Relaxed structures from a DFT study of As on Si's site at the 90° Shockley partial in Si (Fd-3m)

They can include metastable forms and reference structures, such as a clean host or a free molecule. Learned potentials proposed many of the starting structures, and made any amorphous part.

The defect in the dipole's cell (AsSi575, charge +1), relaxed in r2SCAN:
576
Lattice="18.8602 -18.9094 0.0129 21.0645 18.9094 -0.0214 0 0 15.3992" pbc="T T T"
Si 19.641 -16.149 0.019
Si 21.829 -15.348 0.019
Si 15.072 -12.994 0.015
Si 21.738 -12.991 0.014
Si 17.294 -12.201 0.017
Si 23.923 -12.163 0.013
Si 10.549 -9.864 0.017
Si 17.262 -9.836 0.013
Si 23.897 -9.821 0.009
Si 19.488 -9.052 0.011
Si 19.519 -6.691 0.011
Si 26.123 -6.703 0.003
Si 8.259 -5.884 0.01
Si 15.07 -5.896 0.006
Si 21.747 -5.902 0.009
Si 28.335 -5.938 0.029
Si 28.381 -3.594 0.04
Si 15.168 -3.53 0.004
Si 21.853 -3.543 0.007
Si 3.68 -2.757 0.02
Si 17.442 -2.755 0.005
Si 24.088 -2.751 0.002
Si 17.738 -0.406 0.013
Si 1.083 0.398 0.03
Si 19.976 0.399 -0.005
Si 20.259 2.749 0.006
Si 34.017 2.709 0.015
Si 7.339 2.789 0.001
Si 13.744 2.894 0.017
Si 29.332 3.43 0.046
Si 22.508 3.545 0.007
Si 15.953 3.604 0.007
Si 36.228 3.551 0.005
Si 29.363 5.829 0.021
Si 16.016 5.94 0.01
Si 22.617 5.903 0.005
Si 31.609 6.644 0
Si 18.226 6.71 0.004
Si 24.861 6.679 0.008
Si 24.893 9.046 0.004
Si 11.643 9.059 -0.008
Si 18.249 9.056 0.006
Si 13.847 9.824 0.023
Si 20.457 9.849 -0.001
Si 27.128 9.828 0.015
Si 20.423 12.204 -0.003
Si 27.103 12.204 0.002
Si 16.023 12.939 -0.011
Si 22.632 12.995 -0.004
Si 22.537 15.353 -0.007
Si 18.105 16.136 -0.012
Si 3.348 -0.398 0.081
Si 7.63 0.427 0.072
Si 13.829 12.16 0.062
Si 30.586 -2.843 0.167
Si 13.349 0.612 0.263
Si 31.141 -0.606 0.676
Si 11.135 0.615 1.254
Si 33.346 -0.605 1.667
Si 11.72 -3.424 1.806
Si 10.578 2.866 1.76
Si 16.325 -16.144 1.942
Si 18.526 -15.344 1.944
Si 18.423 -12.987 1.939
Si 25.023 -12.961 1.923
Si 13.898 -12.253 1.939
Si 20.631 -12.198 1.937
Si 13.893 -9.861 1.93
Si 20.597 -9.842 1.933
Si 27.185 -9.823 1.908
Si 16.133 -9.061 1.94
Si 29.403 -9.101 1.927
Si 9.432 -9.041 1.943
Si 22.805 -9.043 1.935
Si 29.4 -6.781 1.936
Si 16.167 -6.685 1.941
Si 22.832 -6.693 1.933
Si 9.436 -6.636 1.931
Si 18.414 -5.907 1.938
Si 25.047 -5.91 1.928
Si 11.687 -5.823 1.869
Si 25.138 -3.559 1.929
Si 4.833 -3.535 1.949
Si 18.519 -3.543 1.94
Si 33.75 -2.895 1.931
Si 20.771 -2.751 1.93
Si 14.058 -2.701 1.909
Si 21.045 -0.399 1.913
Si 27.612 -0.428 1.889
Si 23.316 0.392 1.866
Si 37.711 0.405 1.916
Si 23.619 2.741 1.919
Si 4.075 2.76 1.934
Si 16.966 2.756 1.937
Si 32.735 3.388 1.932
Si 19.192 3.547 1.934
Si 25.913 3.491 1.917
Si 6.226 3.606 1.905
Si 12.712 3.728 1.921
Si 32.722 5.803 1.921
Si 19.297 5.902 1.93
Si 25.988 5.868 1.921
Si 12.735 6.036 1.931
Si 14.949 6.739 1.934
Si 21.521 6.698 1.929
Si 8.341 6.764 1.862
Si 28.268 9.028 1.938
Si 14.954 9.068 1.945
Si 21.556 9.058 1.927
Si 17.153 9.847 1.929
Si 23.781 9.846 1.926
Si 17.119 12.19 1.929
Si 23.756 12.211 1.924
Si 19.31 12.989 1.922
Si 25.979 13.008 1.927
Si 19.21 15.338 1.915
Si 21.395 16.143 1.915
Si 21.082 18.502 1.926
Si 31.59 -6.014 2.022
Si 27.353 -2.783 1.963
Si 7.057 -2.707 1.957
Si 14.53 -0.373 2.01
Si 4.479 0.413 2.001
Si 16.747 0.402 1.961
Si 30.386 2.649 2.032
Si 28.251 6.628 1.96
Si 31.579 -3.69 2.091
Si 6.792 -0.34 2.107
Si 29.806 0.345 2.327
Si 11.234 -0.342 3.462
Si 34.256 0.341 3.681
Si 9.468 3.681 3.695
Si 26.087 -9.073 3.839
Si 12.777 -9.031 3.847
Si 12.793 -6.631 3.825
Si 24.073 -2.758 3.849
Si 10.659 -2.649 3.754
Si 24.293 -0.404 3.825
Si 36.567 -0.416 3.785
Si 1.103 0.405 3.846
Si 26.509 0.373 3.777
Si 33.988 2.706 3.829
Si 13.685 2.782 3.827
Si 22.522 3.541 3.845
Si 36.212 3.534 3.836
Si 22.629 5.905 3.848
Si 9.449 6.005 3.764
Si 24.875 6.683 3.844
Si 24.911 9.059 3.846
Si 20.413 12.194 3.848
Si 27.147 12.251 3.847
Si 22.62 12.985 3.846
Si 22.517 15.341 3.841
Si 18.109 16.147 3.839
Si 19.647 -16.146 3.869
Si 21.833 -15.343 3.87
Si 15.065 -13.009 3.859
Si 21.733 -12.992 3.862
Si 17.289 -12.213 3.861
Si 23.926 -12.196 3.857
Si 10.548 -9.87 3.863
Si 23.888 -9.853 3.856
Si 17.262 -9.848 3.859
Si 19.488 -9.06 3.858
Si 19.52 -6.701 3.857
Si 26.09 -6.746 3.85
Si 28.304 -6.043 3.854
Si 15.055 -5.869 3.864
Si 21.744 -5.905 3.856
Si 8.323 -5.804 3.864
Si 28.33 -3.737 3.864
Si 21.848 -3.55 3.852
Si 34.819 -3.613 3.882
Si 15.129 -3.492 3.87
Si 8.31 -3.389 3.854
Si 3.653 -2.767 3.865
Si 17.423 -2.742 3.867
Si 3.335 -0.406 3.87
Si 17.723 -0.393 3.922
Si 13.431 0.425 3.901
Si 19.995 0.397 3.872
Si 20.272 2.749 3.855
Si 26.985 2.7 3.877
Si 7.294 2.891 3.857
Si 15.901 3.555 3.857
Si 29.357 5.823 3.916
Si 15.992 5.907 3.858
Si 31.609 6.635 3.855
Si 18.208 6.688 3.853
Si 11.641 6.77 3.852
Si 18.238 9.038 3.851
Si 11.638 9.089 3.859
Si 13.855 9.814 3.878
Si 20.445 9.838 3.852
Si 27.151 9.858 3.855
Si 13.843 12.137 3.91
Si 16.02 12.955 3.863
Si 30.461 -2.868 4.023
Si 29.322 3.424 3.98
Si 7.703 0.601 4.123
Si 29.907 -0.617 4.532
Si 9.907 0.606 5.123
Si 27.693 -0.614 5.522
Si 10.445 2.85 5.628
Si 11.71 -3.434 5.739
Si 33.415 -0.429 5.715
Si 37.698 0.397 5.704
Si 8.356 6.745 5.714
Si 21.103 18.51 5.743
Si 16.301 -16.154 5.787
Si 18.509 -15.356 5.792
Si 18.413 -12.997 5.79
Si 25.022 -12.946 5.796
Si 13.942 -12.205 5.784
Si 20.622 -12.208 5.789
Si 20.586 -9.853 5.786
Si 13.916 -9.829 5.771
Si 27.192 -9.832 5.759
Si 22.794 -9.061 5.78
Si 29.398 -9.07 5.793
Si 9.43 -9.047 5.79
Si 16.151 -9.047 5.782
Si 16.181 -6.68 5.778
Si 22.814 -6.715 5.782
Si 29.396 -6.749 5.799
Si 9.434 -6.646 5.786
Si 31.598 -6.004 5.841
Si 18.426 -5.905 5.781
Si 25.024 -5.945 5.774
Si 11.681 -5.832 5.763
Si 4.818 -3.552 5.78
Si 25.086 -3.61 5.778
Si 18.533 -3.546 5.78
Si 27.293 -2.895 5.763
Si 20.784 -2.75 5.78
Si 33.704 -2.791 5.783
Si 7.027 -2.71 5.771
Si 14.018 -2.695 5.818
Si 21.063 -0.401 5.791
Si 4.318 0.407 5.822
Si 16.589 0.408 5.845
Si 23.301 0.405 5.772
Si 4.079 2.772 5.783
Si 16.954 2.75 5.784
Si 23.599 2.754 5.78
Si 19.189 3.54 5.776
Si 25.872 3.529 5.78
Si 32.86 3.51 5.786
Si 6.236 3.628 5.8
Si 12.658 3.582 5.754
Si 12.703 5.927 5.762
Si 19.295 5.898 5.776
Si 25.972 5.894 5.78
Si 32.785 5.883 5.775
Si 14.915 6.694 5.785
Si 21.523 6.688 5.773
Si 28.229 6.664 5.811
Si 14.938 9.034 5.798
Si 21.556 9.049 5.773
Si 28.259 9.05 5.788
Si 17.145 9.815 5.777
Si 23.781 9.834 5.772
Si 17.122 12.157 5.772
Si 23.751 12.199 5.768
Si 19.306 12.987 5.772
Si 25.972 12.992 5.77
Si 19.214 15.344 5.766
Si 21.402 16.147 5.768
Si 31.583 -3.682 5.891
Si 6.526 -0.375 5.883
Si 14.266 -0.334 5.947
Si 30.636 2.683 5.889
Si 31.232 0.375 6.171
Si 9.813 -0.374 7.309
Si 26.772 0.335 7.534
Si 10.408 -2.682 7.596
Si 24.45 -0.409 7.64
Si 34.522 0.375 7.599
Si 9.464 3.673 7.587
Si 9.441 5.996 7.641
Si 19.641 -16.149 7.718
Si 21.829 -15.348 7.719
Si 15.073 -12.994 7.714
Si 21.738 -12.991 7.713
Si 17.294 -12.2 7.717
Si 23.923 -12.163 7.712
Si 10.55 -9.863 7.717
Si 17.262 -9.835 7.713
Si 23.897 -9.821 7.708
Si 12.786 -9.052 7.698
Si 19.488 -9.051 7.711
Si 26.105 -9.042 7.684
Si 12.815 -6.666 7.675
Si 19.519 -6.691 7.712
Si 26.123 -6.703 7.698
Si 8.259 -5.884 7.71
Si 15.071 -5.896 7.705
Si 21.747 -5.901 7.708
Si 28.335 -5.938 7.716
Si 28.378 -3.594 7.722
Si 34.808 -3.635 7.681
Si 8.185 -3.51 7.698
Si 15.168 -3.53 7.704
Si 21.854 -3.543 7.71
Si 3.68 -2.757 7.72
Si 17.442 -2.755 7.704
Si 24.09 -2.751 7.701
Si 17.738 -0.406 7.713
Si 36.729 -0.409 7.663
Si 1.083 0.398 7.729
Si 19.976 0.399 7.694
Si 20.259 2.749 7.705
Si 27.023 2.695 7.667
Si 34.019 2.709 7.713
Si 7.339 2.789 7.701
Si 13.744 2.894 7.716
Si 29.332 3.432 7.745
Si 22.508 3.545 7.705
Si 15.953 3.604 7.706
Si 36.228 3.551 7.705
Si 29.363 5.83 7.723
Si 16.016 5.939 7.709
Si 22.617 5.903 7.704
Si 31.61 6.645 7.699
Si 11.645 6.736 7.682
Si 18.226 6.709 7.703
Si 24.861 6.679 7.706
Si 24.893 9.046 7.703
Si 11.643 9.058 7.688
Si 18.25 9.055 7.704
Si 13.848 9.819 7.725
Si 20.457 9.849 7.698
Si 27.128 9.828 7.714
Si 13.832 12.154 7.748
Si 20.424 12.204 7.695
Si 27.103 12.204 7.701
Si 16.024 12.94 7.69
Si 22.632 12.995 7.695
Si 22.537 15.353 7.692
Si 18.105 16.136 7.691
Si 30.583 -2.841 7.841
Si 3.349 -0.398 7.781
Si 7.629 0.427 7.771
Si 13.349 0.612 7.962
Si 31.145 -0.607 8.358
Si 11.135 0.615 8.954
Si 33.345 -0.596 9.363
Si 11.72 -3.424 9.505
Si 10.578 2.866 9.459
Si 16.327 -16.143 9.642
Si 18.528 -15.343 9.644
Si 18.424 -12.987 9.639
Si 25.023 -12.961 9.622
Si 13.898 -12.254 9.638
Si 20.631 -12.197 9.637
Si 13.893 -9.861 9.63
Si 20.597 -9.841 9.633
Si 27.184 -9.824 9.606
Si 16.133 -9.062 9.639
Si 29.403 -9.107 9.625
Si 9.431 -9.041 9.643
Si 22.806 -9.042 9.634
Si 29.394 -6.788 9.624
Si 16.166 -6.685 9.641
Si 22.833 -6.692 9.632
Si 9.435 -6.636 9.63
Si 18.414 -5.907 9.637
Si 25.049 -5.911 9.624
Si 11.687 -5.823 9.569
Si 25.139 -3.56 9.632
Si 4.834 -3.535 9.649
Si 18.518 -3.543 9.64
Si 33.765 -2.882 9.636
Si 20.769 -2.75 9.63
Si 27.358 -2.776 9.645
Si 14.057 -2.701 9.608
Si 21.044 -0.399 9.613
Si 27.606 -0.42 9.582
Si 23.315 0.393 9.562
Si 37.713 0.406 9.614
Si 23.618 2.742 9.618
Si 4.075 2.76 9.634
Si 16.966 2.756 9.636
Si 32.737 3.388 9.63
Si 19.192 3.547 9.633
Si 25.911 3.493 9.613
Si 6.227 3.606 9.605
Si 12.712 3.728 9.621
Si 32.721 5.804 9.621
Si 19.297 5.902 9.629
Si 25.988 5.87 9.621
Si 12.735 6.035 9.63
Si 14.95 6.736 9.634
Si 21.521 6.698 9.628
Si 8.341 6.763 9.562
Si 28.267 9.03 9.638
Si 14.956 9.063 9.644
Si 21.556 9.057 9.626
Si 17.155 9.844 9.629
Si 23.781 9.846 9.626
Si 17.122 12.187 9.625
Si 23.756 12.211 9.623
Si 19.313 12.988 9.622
Si 25.98 13.008 9.626
Si 19.214 15.338 9.614
Si 21.399 16.144 9.616
Si 21.084 18.503 9.626
Si 31.591 -6.047 9.724
Si 31.611 -3.728 9.718
Si 7.057 -2.707 9.656
Si 14.53 -0.373 9.709
Si 4.479 0.414 9.7
Si 16.747 0.402 9.661
Si 30.386 2.651 9.733
Si 28.25 6.63 9.66
Si 6.792 -0.34 9.806
Si 29.805 0.342 10.005
Si 11.234 -0.342 11.162
Si 34.261 0.345 11.377
Si 9.468 3.681 11.394
Si 26.093 -9.069 11.539
Si 12.776 -9.031 11.547
Si 26.091 -6.738 11.55
Si 12.792 -6.631 11.525
Si 24.071 -2.756 11.547
Si 10.659 -2.649 11.453
Si 24.287 -0.402 11.524
Si 36.571 -0.415 11.484
Si 1.105 0.406 11.546
Si 26.503 0.378 11.471
Si 33.99 2.709 11.528
Si 13.685 2.782 11.527
Si 22.522 3.542 11.544
Si 36.214 3.535 11.536
Si 22.628 5.905 11.547
Si 9.449 6.005 11.464
Si 24.875 6.684 11.544
Si 24.91 9.06 11.545
Si 20.415 12.193 11.548
Si 27.147 12.252 11.547
Si 22.622 12.985 11.546
Si 22.52 15.341 11.541
Si 18.115 16.148 11.538
Si 19.649 -16.144 11.569
Si 21.835 -15.341 11.57
Si 15.066 -13.009 11.558
Si 21.735 -12.99 11.562
Si 17.29 -12.212 11.561
Si 23.928 -12.193 11.557
Si 10.548 -9.87 11.563
Si 17.263 -9.848 11.559
Si 23.891 -9.849 11.555
Si 19.488 -9.06 11.558
Si 19.52 -6.7 11.557
Si 28.318 -6.056 11.554
Si 15.054 -5.87 11.564
Si 21.744 -5.905 11.555
Si 8.323 -5.804 11.564
Si 28.286 -3.747 11.564
Si 34.828 -3.619 11.58
Si 15.127 -3.493 11.569
Si 21.846 -3.55 11.551
Si 8.31 -3.389 11.554
Si 3.656 -2.767 11.564
Si 17.421 -2.742 11.566
Si 3.336 -0.406 11.57
Si 17.722 -0.393 11.621
Si 13.431 0.424 11.601
Si 19.994 0.398 11.572
Si 20.271 2.749 11.554
Si 26.98 2.705 11.576
Si 7.294 2.891 11.556
Si 15.901 3.553 11.557
Si 29.356 5.825 11.616
Si 15.993 5.905 11.559
Si 31.608 6.635 11.555
Si 18.208 6.687 11.552
Si 11.642 6.768 11.552
Si 18.239 9.037 11.55
Si 11.638 9.088 11.558
Si 13.857 9.806 11.578
Si 20.446 9.838 11.552
Si 27.15 9.86 11.555
Si 13.853 12.128 11.612
Si 16.028 12.95 11.561
As 30.475 -2.87 11.717
Si 29.318 3.424 11.677
Si 7.703 0.601 11.823
Si 29.887 -0.557 12.246
Si 9.907 0.606 12.823
Si 27.672 -0.61 13.226
Si 10.445 2.85 13.327
Si 11.71 -3.434 13.439
Si 33.427 -0.425 13.411
Si 37.699 0.398 13.405
Si 8.356 6.745 13.414
Si 21.104 18.51 13.442
Si 16.302 -16.153 13.487
Si 18.51 -15.355 13.492
Si 18.414 -12.996 13.49
Si 25.022 -12.945 13.496
Si 13.94 -12.208 13.483
Si 20.623 -12.207 13.488
Si 20.587 -9.852 13.486
Si 13.914 -9.831 13.47
Si 27.192 -9.831 13.46
Si 22.795 -9.06 13.48
Si 29.399 -9.074 13.494
Si 9.43 -9.047 13.49
Si 16.15 -9.048 13.481
Si 29.392 -6.751 13.51
Si 16.18 -6.681 13.478
Si 22.815 -6.714 13.481
Si 9.434 -6.646 13.486
Si 31.597 -6.019 13.537
Si 18.425 -5.905 13.481
Si 25.027 -5.945 13.477
Si 11.681 -5.832 13.463
Si 4.818 -3.552 13.48
Si 25.084 -3.61 13.474
Si 18.531 -3.547 13.479
Si 27.297 -2.893 13.482
Si 20.781 -2.75 13.479
Si 33.721 -2.785 13.477
Si 7.027 -2.709 13.471
Si 14.018 -2.695 13.518
Si 21.061 -0.401 13.49
Si 4.318 0.408 13.522
Si 16.588 0.407 13.545
Si 23.299 0.406 13.473
Si 16.954 2.75 13.484
Si 4.079 2.772 13.483
Si 23.597 2.755 13.48
Si 19.189 3.54 13.476
Si 25.87 3.53 13.482
Si 32.858 3.505 13.485
Si 6.236 3.629 13.5
Si 12.658 3.581 13.454
Si 12.703 5.926 13.462
Si 19.295 5.898 13.477
Si 25.972 5.896 13.48
Si 32.782 5.88 13.475
Si 14.915 6.692 13.485
Si 21.523 6.688 13.473
Si 28.228 6.665 13.511
Si 14.939 9.032 13.501
Si 21.556 9.049 13.474
Si 28.258 9.05 13.487
Si 17.146 9.813 13.477
Si 23.781 9.834 13.472
Si 17.126 12.155 13.474
Si 23.751 12.198 13.468
Si 19.309 12.987 13.471
Si 25.972 12.993 13.47
Si 19.218 15.344 13.466
Si 21.405 16.147 13.466
Si 31.613 -3.698 13.642
Si 6.527 -0.375 13.583
Si 14.266 -0.334 13.646
Si 30.631 2.677 13.584
Si 31.248 0.367 13.89
Si 9.814 -0.374 15.009
Si 26.769 0.336 15.249
Si 10.408 -2.682 15.296
Si 24.447 -0.409 15.34
Si 34.521 0.374 15.306
Si 9.464 3.674 15.287
Si 9.441 5.997 15.341
Si 12.785 -9.052 15.397
Si 26.105 -9.042 15.386
Si 12.814 -6.666 15.374
Si 34.808 -3.637 15.389
Si 8.185 -3.51 15.398
Si 36.729 -0.409 15.363
Si 27.023 2.696 15.366
Si 11.646 6.737 15.382
